Relaxed surfaces of BaSr2S3Sc6Sb6Zr6 (Pmmn)

Miller indices refer to the conventional cell with roughly a = 4.2 Å, b = 12.7 Å, c = 21.9 Å. A slab's termination, or an adsorbate's site, needn't be the most stable one. Unless it was free, the lattice is the bulk crystal's, which may come from another functional.

A (001) slab with Ba2S6Sr4 beyond the crystal's formula (4 Ba, 12 S, 12 Sb, 12 Sc, 8 Sr and 12 Zr atoms), relaxed in r2SCAN:
60
Lattice="4.2151 0 0 0 12.6783 0 0 0 41.1958" pbc="T T F"
S 1.054 3.17 7.945
Ba 3.161 9.509 7.993
S 1.054 7.278 8.073
S 1.054 11.739 8.073
Sr 3.161 1.101 8.155
Sr 3.161 5.238 8.155
Ba 1.054 3.17 11.091
Sr 1.054 7.431 11.094
Sr 1.054 11.586 11.094
S 3.161 0.937 11.235
S 3.161 5.402 11.235
S 3.161 9.509 11.223
Sc 3.161 1.049 13.9
Sc 3.161 5.29 13.9
Sc 3.161 9.509 13.887
Sb 1.054 3.17 14.445
Sb 1.054 7.401 14.411
Sb 1.054 11.616 14.411
Zr 1.054 1.052 16.648
Zr 1.054 5.287 16.648
Zr 3.161 7.4 16.636
Zr 1.054 9.509 16.638
Zr 3.161 11.617 16.636
Zr 3.161 3.17 16.663
Sb 1.054 3.17 18.887
Sb 1.054 7.398 18.876
Sb 1.054 11.619 18.876
Sc 3.161 1.053 19.377
Sc 3.161 5.286 19.377
Sc 3.161 9.509 19.37
Sc 1.054 3.17 21.826
Sc 1.054 7.392 21.819
Sc 1.054 11.625 21.819
Sb 3.161 1.059 22.32
Sb 3.161 5.28 22.32
Sb 3.161 9.509 22.309
Zr 3.161 7.391 24.548
Zr 1.054 9.509 24.532
Zr 3.161 11.626 24.548
Zr 1.054 1.061 24.56
Zr 3.161 3.17 24.558
Zr 1.054 5.278 24.56
Sb 3.161 1.062 26.785
Sb 3.161 5.277 26.785
Sb 3.161 9.509 26.75
Sc 1.054 3.17 27.309
Sc 1.054 7.388 27.296
Sc 1.054 11.629 27.296
S 1.054 3.17 29.973
S 1.054 7.277 29.961
S 1.054 11.741 29.961
Sr 3.161 1.092 30.102
Sr 3.161 5.247 30.102
Ba 3.161 9.509 30.105
Sr 1.054 7.44 33.041
Sr 1.054 11.577 33.041
S 3.161 0.939 33.122
S 3.161 5.4 33.122
Ba 1.054 3.17 33.202
S 3.161 9.509 33.251

A (001) slab with Ba2S12Sr8 beyond the crystal's formula (6 Ba, 24 S, 24 Sb, 24 Sc, 16 Sr and 24 Zr atoms, net moment 0.3 μB), relaxed in r2SCAN:
118
Lattice="8.4303 0 0 0 12.6783 0 0 0 41.1958" pbc="T T F"
S 1.053 3.17 7.698
S 5.268 3.17 8.003
Ba 3.175 9.509 7.973
Ba 7.36 9.509 7.973
S 1.053 7.301 8.131
S 5.268 7.254 8.116
S 1.053 11.716 8.131
S 5.268 11.763 8.116
Sr 3.096 1.167 8.233
Sr 7.439 1.166 8.234
Sr 3.096 5.173 8.233
Sr 7.439 5.173 8.234
Ba 5.268 3.17 11.066
Sr 1.053 7.366 11.092
Sr 5.268 7.407 11.081
Sr 5.268 11.61 11.081
Sr 1.053 11.651 11.092
S 3.168 0.949 11.317
S 7.368 0.949 11.317
S 3.168 5.39 11.317
S 7.368 5.39 11.317
S 3.15 9.509 11.272
S 7.386 9.509 11.272
Sc 3.129 1.068 13.844
Sc 7.412 1.068 13.844
Sc 3.129 5.271 13.844
Sc 7.412 5.272 13.844
Sc 3.173 9.509 13.887
Sc 7.368 9.509 13.887
Sb 1.055 3.17 14.384
Sb 5.271 3.17 14.445
Sb 1.055 7.406 14.423
Sb 5.27 7.393 14.42
Sb 1.055 11.611 14.423
Sb 5.27 11.624 14.42
Zr 1.055 1.058 16.641
Zr 5.27 1.057 16.647
Zr 1.055 5.281 16.641
Zr 5.27 5.282 16.647
Zr 3.163 7.394 16.643
Zr 7.378 7.395 16.643
Zr 5.27 9.509 16.647
Zr 3.163 11.623 16.643
Zr 7.378 11.623 16.643
Zr 3.154 3.17 16.65
Zr 7.387 3.17 16.65
Zr 1.055 9.509 16.65
Sb 1.055 3.17 18.882
Sb 5.27 3.17 18.878
Sb 1.055 7.395 18.878
Sb 5.27 7.395 18.879
Sb 1.055 11.623 18.878
Sb 5.27 11.623 18.879
Sc 3.163 1.055 19.378
Sc 7.378 1.055 19.377
Sc 3.163 5.284 19.378
Sc 7.378 5.284 19.377
Sc 3.163 9.509 19.376
Sc 7.378 9.509 19.377
Sc 1.053 3.17 21.82
Sc 5.268 3.17 21.819
Sc 1.053 7.394 21.818
Sc 5.268 7.394 21.819
Sc 1.053 11.623 21.818
Sc 5.268 11.623 21.819
Sb 3.16 1.055 22.318
Sb 7.375 1.056 22.317
Sb 3.16 5.284 22.318
Sb 7.375 5.283 22.317
Sb 3.16 9.509 22.314
Sb 7.375 9.509 22.318
Zr 3.16 3.17 24.546
Zr 7.375 3.17 24.548
Zr 7.375 7.396 24.548
Zr 1.061 9.509 24.546
Zr 5.259 9.509 24.545
Zr 7.375 11.621 24.548
Zr 1.052 1.055 24.552
Zr 5.268 1.055 24.553
Zr 1.052 5.284 24.552
Zr 5.268 5.284 24.553
Zr 3.16 7.397 24.554
Zr 3.16 11.62 24.554
Sb 3.16 1.067 26.773
Sb 7.375 1.054 26.776
Sb 3.16 5.272 26.773
Sb 7.375 5.285 26.776
Sb 3.16 9.509 26.812
Sb 7.375 9.509 26.751
Sc 1.042 3.17 27.309
Sc 5.277 3.17 27.309
Sc 1.086 7.407 27.351
Sc 5.234 7.407 27.351
Sc 1.086 11.611 27.351
Sc 5.234 11.611 27.351
S 1.066 3.17 29.924
S 5.259 3.17 29.924
S 1.047 7.288 29.879
S 5.278 7.288 29.879
S 1.047 11.73 29.879
S 5.278 11.73 29.879
Sr 3.162 1.027 30.104
Sr 7.378 1.068 30.115
Sr 3.162 5.312 30.104
Sr 7.378 5.271 30.115
Ba 7.378 9.509 30.13
Sr 1.119 7.506 32.962
Sr 5.206 7.506 32.962
Sr 1.119 11.512 32.962
Sr 5.206 11.512 32.962
S 7.378 0.915 33.079
S 3.163 0.962 33.065
S 3.163 5.377 33.065
S 7.378 5.424 33.079
Ba 1.04 3.17 33.222
Ba 5.285 3.17 33.222
S 7.378 9.509 33.193
S 3.163 9.509 33.498

A (001) slab with Ba2S12Sr8 beyond the crystal's formula (6 Ba, 24 S, 24 Sb, 24 Sc, 16 Sr and 24 Zr atoms), relaxed in r2SCAN:
118
Lattice="8.4303 0 0 0 12.6783 0 0 0 41.1958" pbc="T T F"
Ba 7.375 9.509 7.664
Sr 3.16 0.939 7.886
S 1.105 3.17 7.877
S 5.216 3.17 7.877
Sr 3.16 5.4 7.886
Sr 7.375 1.101 7.972
Sr 7.375 5.238 7.972
S 0.968 7.225 8.093
S 5.353 7.225 8.094
S 0.968 11.792 8.093
S 5.353 11.792 8.094
Ba 1.069 3.17 10.927
Ba 5.252 3.17 10.927
Sr 1.075 7.474 10.935
Sr 5.245 7.474 10.935
Sr 1.075 11.543 10.935
Sr 5.245 11.543 10.935
S 3.16 0.941 11.317
S 7.375 0.957 11.316
S 3.16 5.398 11.317
S 7.375 5.383 11.316
S 7.375 9.509 11.309
S 3.16 9.509 11.452
Sc 3.16 1.028 13.876
Sc 7.375 1.032 13.866
Sc 3.16 5.311 13.876
Sc 7.375 5.307 13.866
Sc 3.16 9.509 13.923
Sc 7.375 9.509 13.866
Sb 1.054 3.17 14.412
Sb 5.266 3.17 14.412
Sb 1.045 7.399 14.412
Sb 5.275 7.399 14.412
Sb 1.045 11.618 14.412
Sb 5.275 11.618 14.412
Zr 1.053 1.058 16.643
Zr 5.267 1.058 16.643
Zr 3.16 3.17 16.644
Zr 7.375 3.17 16.643
Zr 1.053 5.282 16.643
Zr 5.267 5.282 16.643
Zr 3.16 7.397 16.645
Zr 7.375 7.391 16.647
Zr 1.045 9.509 16.649
Zr 5.275 9.509 16.649
Zr 3.16 11.62 16.645
Zr 7.375 11.627 16.647
Sb 1.053 3.17 18.877
Sb 5.267 3.17 18.877
Sb 1.052 7.394 18.88
Sb 5.267 7.394 18.88
Sb 1.052 11.623 18.88
Sb 5.267 11.623 18.88
Sc 3.16 1.057 19.376
Sc 7.375 1.059 19.376
Sc 3.16 5.282 19.376
Sc 7.375 5.28 19.376
Sc 3.16 9.509 19.378
Sc 7.375 9.509 19.378
Sc 1.055 3.17 21.818
Sc 5.27 3.17 21.817
Sc 1.055 7.397 21.82
Sc 5.27 7.398 21.819
Sc 1.055 11.621 21.82
Sc 5.27 11.62 21.819
Sb 3.163 1.055 22.316
Sb 7.378 1.055 22.316
Sb 3.163 5.284 22.316
Sb 7.378 5.284 22.316
Sb 3.163 9.509 22.318
Sb 7.378 9.509 22.319
Zr 5.27 1.052 24.549
Zr 3.17 3.17 24.546
Zr 7.37 3.17 24.546
Zr 5.27 5.287 24.549
Zr 1.055 1.058 24.55
Zr 1.055 5.281 24.55
Zr 3.162 7.397 24.553
Zr 7.379 7.397 24.553
Zr 1.055 9.509 24.551
Zr 5.27 9.509 24.553
Zr 3.162 11.621 24.553
Zr 7.379 11.621 24.553
Sb 3.17 1.06 26.783
Sb 7.371 1.06 26.783
Sb 3.17 5.279 26.783
Sb 7.371 5.279 26.783
Sb 3.161 9.509 26.784
Sb 7.38 9.509 26.784
Sc 1.055 3.17 27.273
Sc 5.27 3.17 27.33
Sc 1.055 7.367 27.32
Sc 5.27 7.371 27.33
Sc 5.27 11.647 27.33
Sc 1.055 11.65 27.32
S 1.055 3.17 29.744
S 5.27 3.17 29.887
S 1.055 7.28 29.879
S 5.27 7.296 29.879
S 1.055 11.737 29.879
S 5.27 11.722 29.879
Sr 3.14 1.135 30.261
Sr 7.4 1.135 30.261
Sr 3.14 5.204 30.261
Sr 7.4 5.204 30.261
Ba 3.146 9.509 30.269
Ba 7.394 9.509 30.268
S 3.247 0.886 33.102
S 7.293 0.886 33.102
S 3.247 5.453 33.102
S 7.293 5.453 33.102
Sr 5.27 7.44 33.223
Sr 5.27 11.577 33.223
Sr 1.055 7.278 33.31
S 3.111 9.509 33.319
S 7.429 9.509 33.319
Sr 1.055 11.739 33.31
Ba 5.27 3.17 33.532

A (001) slab (2 Ba, 6 S, 12 Sb, 12 Sc, 4 Sr and 12 Zr atoms), relaxed in r2SCAN:
48
Lattice="4.2151 0 0 0 12.6783 0 0 0 34.8791" pbc="T T F"
Ba 1.054 3.17 7.849
S 3.161 0.931 8.099
S 3.161 5.408 8.099
Sr 1.054 7.447 8.063
S 3.161 9.509 8.115
Sr 1.054 11.57 8.063
Sc 3.161 1.044 10.75
Sc 3.161 5.295 10.75
Sc 3.161 9.509 10.782
Sb 1.054 3.17 11.237
Sb 1.054 7.403 11.286
Sb 1.054 11.614 11.286
Zr 1.054 1.066 13.478
Zr 3.161 3.17 13.472
Zr 1.054 5.274 13.478
Zr 3.161 7.391 13.494
Zr 1.054 9.509 13.502
Zr 3.161 11.626 13.494
Sb 1.054 3.17 15.715
Sb 1.054 7.39 15.726
Sb 1.054 11.627 15.726
Sc 3.161 1.062 16.213
Sc 3.161 5.277 16.213
Sc 3.161 9.509 16.223
Sc 1.054 3.17 18.656
Sc 1.054 7.401 18.666
Sc 1.054 11.616 18.666
Sb 3.161 1.051 19.153
Sb 3.161 5.288 19.153
Sb 3.161 9.509 19.164
Zr 1.054 1.052 21.385
Zr 3.161 3.17 21.377
Zr 1.054 5.287 21.385
Zr 3.161 7.405 21.402
Zr 1.054 9.509 21.407
Zr 3.161 11.613 21.402
Sb 3.161 1.064 23.593
Sb 3.161 5.275 23.593
Sb 3.161 9.509 23.642
Sc 1.054 3.17 24.097
Sc 1.054 7.383 24.129
Sc 1.054 11.634 24.129
Sr 3.161 1.108 26.816
S 1.054 3.17 26.764
Sr 3.161 5.231 26.816
S 1.054 7.27 26.78
S 1.054 11.748 26.78
Ba 3.161 9.509 27.03
